Relaxed surfaces of Sr2SeTe (R-3m)

Miller indices refer to the conventional cell with roughly a = 4.6 Å, c = 22.4 Å. A slab's termination, or an adsorbate's site, needn't be the most stable one. Unless it was free, the lattice is the bulk crystal's, which may come from another functional.

A (10-14) slab (5 Se, 10 Sr and 5 Te atoms), relaxed in r2SCAN:
20
Lattice="4.583 0 0 0 9.1896 0 0 0 28.5101" pbc="T T F"
Te 2.291 2.319 7.622
Sr 0 4.737 7.804
Se 2.291 6.942 7.827
Sr 0 9.123 7.905
Se 0 0.033 11.012
Sr 2.291 2.228 11.018
Te 0 4.61 11.034
Sr 2.291 7.011 10.953
Sr 0 0.118 14.179
Se 2.291 2.309 14.255
Sr 0 4.5 14.331
Te 2.291 6.904 14.255
Te 0 0.008 17.476
Sr 2.291 2.391 17.492
Se 0 4.585 17.498
Sr 2.291 6.797 17.557
Sr 0 4.685 20.605
Se 2.291 6.866 20.683
Sr 0 9.071 20.706
Te 2.291 2.299 20.888
